Relaxed structures: Fm-3m TiC(100) on Pm-3m BaSnO3(110)

8 cells of TiC(100) on 3 of BaSnO3(110), with [011] along [1-10]; the film is strained by +1.1% and −4.7% in the plane and +1.0% along its normal. The learned potential PET-MAD placed the film on the substrate, for up to three pairs of terminations. DFT then relaxed up to 6 Å on each side of the interface, with the rest of the substrate held and the rest of the film rigid, and the same atoms of each slab alone.

The interface (21 Ba, 48 C, 63 O, 21 Sn and 48 Ti atoms), relaxed in r2SCAN+rVV10:
201
Lattice="0 5.8312 0 -12.3698 0 0 0 0 46.08" pbc="T T F"
O -10.307 4.471 6.596
O -6.184 4.471 6.596
O -2.061 4.471 6.596
Ba -8.245 5.684 7.605
Ba -4.122 5.684 7.605
Ba 0.001 5.684 7.605
O -8.245 2.621 7.748
O -4.122 2.621 7.748
O 0.001 2.621 7.748
Sn -10.307 2.974 7.845
Sn -6.183 2.974 7.845
Sn -2.06 2.974 7.845
O -10.308 1.304 9.044
O -6.185 1.304 9.044
O -2.061 1.304 9.044
O -10.312 4.23 9.417
O -6.188 4.23 9.417
O -2.065 4.23 9.417
O -8.247 0.017 10.676
O -4.124 0.017 10.676
O -0.001 0.017 10.676
Ba -8.249 2.889 10.726
Ba -4.126 2.889 10.726
Ba -0.003 2.889 10.726
Sn -10.309 5.826 10.68
Sn -6.185 5.826 10.68
Sn -2.062 5.826 10.68
O -10.308 1.458 12.148
O -6.185 1.458 12.148
O -2.062 1.458 12.148
O -10.308 4.373 12.148
O -6.185 4.373 12.148
O -2.062 4.373 12.148
Ba -8.246 0 13.606
Ba -4.123 0 13.606
Ba 0 0 13.606
Sn -10.308 2.916 13.606
O -8.246 2.916 13.606
Sn -6.185 2.916 13.606
O -4.123 2.916 13.606
Sn -2.062 2.916 13.606
O 0 2.916 13.606
O -10.308 1.458 15.064
O -6.185 1.458 15.064
O -2.062 1.458 15.064
O -10.308 4.373 15.064
O -6.185 4.373 15.064
O -2.062 4.373 15.064
Sn -10.308 0 16.522
O -8.246 0 16.522
Sn -6.185 0 16.522
O -4.123 0 16.522
Sn -2.062 0 16.522
O 0 0 16.522
Ba -8.246 2.916 16.522
Ba -4.123 2.916 16.522
Ba 0 2.916 16.522
O -10.308 1.458 17.98
O -6.185 1.458 17.98
O -2.062 1.458 17.98
O -10.308 4.373 17.98
O -6.185 4.373 17.98
O -2.062 4.373 17.98
Ba -8.246 0 19.438
Ba -4.123 0 19.438
Ba 0 0 19.438
Sn -10.308 2.916 19.438
O -8.246 2.916 19.438
Sn -6.185 2.916 19.438
O -4.123 2.916 19.438
Sn -2.062 2.916 19.438
O 0 2.916 19.438
O -10.308 1.458 20.895
O -6.185 1.458 20.895
O -2.062 1.458 20.895
O -10.308 4.373 20.895
O -6.185 4.373 20.895
O -2.062 4.373 20.895
Sn -10.298 0.003 22.324
O -8.236 0.025 22.329
Sn -6.182 0 22.341
Ba -8.236 2.904 22.291
Ba -4.108 2.898 22.368
Ba -0.015 2.9 22.358
O -12.364 5.824 22.379
O -4.128 5.825 22.38
Sn -2.064 5.826 22.374
O -10.26 4.321 23.684
O -6.176 4.309 23.711
O -10.318 1.377 23.875
O -6.134 1.357 23.919
O -2.088 1.421 23.867
O -2.083 4.399 23.886
Ba -8.265 0.005 25.218
O -8.248 2.668 25.155
Sn -10.25 3.005 25.198
Sn -6.245 3.004 25.245
Ba -12.261 5.808 25.245
O -12.223 2.781 25.277
Ba -4.188 5.813 25.304
Sn -2.041 2.892 25.366
O -4.28 2.755 25.455
O -10.142 4.558 26.455
O -6.459 4.576 26.476
O -1.471 0.187 27.303
C -2.331 0.202 28.39
Ti -9.975 4.583 28.404
Ti -6.824 4.577 28.408
C -8.406 0.226 28.511
C -11.468 0.227 28.624
C -5.31 0.228 28.612
C -11.55 3.11 28.608
C -8.401 3.1 28.574
C -5.317 3.107 28.63
C -2.239 3.136 28.606
Ti -9.938 1.666 28.742
Ti -6.885 1.666 28.749
Ti -3.842 1.697 28.747
Ti -0.645 1.673 28.672
Ti -0.68 4.562 28.701
Ti -3.816 4.549 28.789
Ti -11.483 0.199 30.802
Ti -8.407 0.181 30.805
Ti -5.338 0.2 30.838
C -9.95 1.666 30.792
C -6.868 1.664 30.802
C -3.762 1.659 30.81
C -0.68 1.662 30.793
Ti -11.483 3.134 30.818
Ti -2.218 3.116 30.848
Ti -8.412 3.151 30.798
C -9.942 4.581 30.797
C -6.873 4.582 30.805
C -3.771 4.588 30.813
C -0.671 4.581 30.79
Ti -2.197 0.211 30.858
Ti -5.348 3.132 30.854
C -11.495 0.209 32.979
C -8.409 0.21 32.973
C -5.315 0.208 32.986
C -2.217 0.206 32.97
Ti -9.947 1.665 32.989
Ti -6.874 1.664 32.998
Ti -3.774 1.665 32.994
Ti -0.663 1.665 32.987
C -11.498 3.123 32.975
C -8.408 3.119 32.982
C -5.316 3.123 32.981
C -2.218 3.125 32.982
Ti -9.953 4.581 32.98
Ti -6.867 4.582 32.991
Ti -3.769 4.58 33.007
Ti -0.668 4.582 32.997
Ti -11.498 0.209 35.161
Ti -8.405 0.209 35.161
Ti -5.313 0.209 35.161
Ti -2.221 0.209 35.161
C -9.952 1.664 35.172
C -6.859 1.664 35.172
C -3.767 1.664 35.172
C -0.674 1.664 35.172
Ti -11.498 3.125 35.161
Ti -8.405 3.125 35.161
Ti -5.313 3.125 35.161
Ti -2.221 3.125 35.161
C -9.952 4.58 35.172
C -6.859 4.58 35.172
C -3.767 4.58 35.172
C -0.674 4.58 35.172
C -11.499 0.207 37.341
C -8.406 0.207 37.341
C -5.314 0.207 37.341
C -2.221 0.207 37.341
Ti -9.952 1.667 37.32
Ti -6.859 1.667 37.32
Ti -3.767 1.667 37.32
Ti -0.674 1.667 37.32
C -11.499 3.122 37.341
C -8.406 3.122 37.341
C -5.314 3.122 37.341
C -2.221 3.122 37.341
Ti -9.952 4.582 37.32
Ti -6.859 4.582 37.32
Ti -3.767 4.582 37.32
Ti -0.674 4.582 37.32
Ti -11.498 0.208 39.429
Ti -8.405 0.208 39.429
Ti -5.313 0.208 39.429
Ti -2.221 0.208 39.429
Ti -11.498 3.123 39.429
Ti -8.405 3.123 39.429
Ti -5.313 3.123 39.429
Ti -2.221 3.123 39.429
C -9.951 1.665 39.538
C -6.859 1.665 39.538
C -3.767 1.665 39.538
C -0.674 1.665 39.538
C -9.951 4.581 39.538
C -6.859 4.581 39.538
C -3.767 4.581 39.538
C -0.674 4.581 39.538

The strained slab of Fm-3m TiC(100) alone (48 C and 48 Ti atoms), relaxed in r2SCAN+rVV10:
96
Lattice="0 5.8312 0 -12.3698 0 0 0 0 24" pbc="T T F"
C -11.483 0.214 6.519
C -8.391 0.214 6.519
C -5.298 0.214 6.519
C -2.206 0.214 6.519
C -11.483 3.129 6.519
C -8.391 3.129 6.519
C -5.298 3.129 6.519
C -2.206 3.129 6.519
Ti -9.937 1.672 6.626
Ti -6.844 1.672 6.626
Ti -3.752 1.672 6.626
Ti -0.659 1.672 6.626
Ti -9.937 4.587 6.626
Ti -6.844 4.587 6.626
Ti -3.752 4.587 6.626
Ti -0.659 4.587 6.626
C -9.937 1.671 8.721
C -6.844 1.672 8.721
C -3.752 1.671 8.721
C -0.659 1.671 8.721
C -9.937 4.587 8.721
C -6.844 4.587 8.721
C -3.752 4.587 8.721
C -0.659 4.587 8.721
Ti -11.483 0.214 8.757
Ti -8.391 0.214 8.756
Ti -5.298 0.214 8.756
Ti -2.206 0.214 8.756
Ti -11.483 3.13 8.757
Ti -8.391 3.13 8.756
Ti -5.298 3.13 8.756
Ti -2.206 3.13 8.756
C -11.483 0.214 10.902
C -8.39 0.214 10.902
C -5.298 0.213 10.902
C -2.206 0.214 10.902
Ti -9.937 1.671 10.918
Ti -6.844 1.671 10.918
Ti -3.752 1.671 10.918
Ti -0.659 1.671 10.918
C -11.483 3.129 10.902
C -8.391 3.129 10.902
C -5.298 3.129 10.902
C -2.206 3.129 10.902
Ti -9.937 4.587 10.918
Ti -6.844 4.587 10.918
Ti -3.752 4.587 10.918
Ti -0.659 4.587 10.918
Ti -11.483 0.215 13.084
Ti -8.391 0.215 13.084
Ti -5.298 0.215 13.084
Ti -2.206 0.215 13.084
C -9.937 1.67 13.095
C -6.844 1.67 13.095
C -3.752 1.67 13.095
C -0.659 1.67 13.095
Ti -11.483 3.13 13.084
Ti -8.391 3.13 13.084
Ti -5.298 3.13 13.084
Ti -2.206 3.13 13.084
C -9.937 4.585 13.095
C -6.844 4.585 13.095
C -3.752 4.585 13.095
C -0.659 4.585 13.095
Ti -9.937 1.673 15.242
Ti -6.844 1.673 15.242
Ti -3.752 1.673 15.242
Ti -0.66 1.673 15.242
Ti -9.937 4.588 15.242
Ti -6.844 4.588 15.242
Ti -3.752 4.588 15.242
Ti -0.66 4.588 15.242
C -11.484 0.212 15.264
C -8.391 0.212 15.264
C -5.299 0.212 15.264
C -2.206 0.212 15.264
C -11.484 3.128 15.264
C -8.391 3.128 15.264
C -5.299 3.128 15.264
C -2.206 3.128 15.264
Ti -11.483 0.214 17.351
Ti -8.391 0.214 17.351
Ti -5.298 0.214 17.351
Ti -2.206 0.214 17.351
Ti -11.483 3.129 17.351
Ti -8.391 3.129 17.351
Ti -5.298 3.129 17.351
Ti -2.206 3.129 17.351
C -9.937 1.671 17.46
C -6.844 1.671 17.46
C -3.752 1.671 17.46
C -0.659 1.671 17.46
C -9.937 4.587 17.46
C -6.844 4.587 17.46
C -3.752 4.587 17.46
C -0.659 4.587 17.46
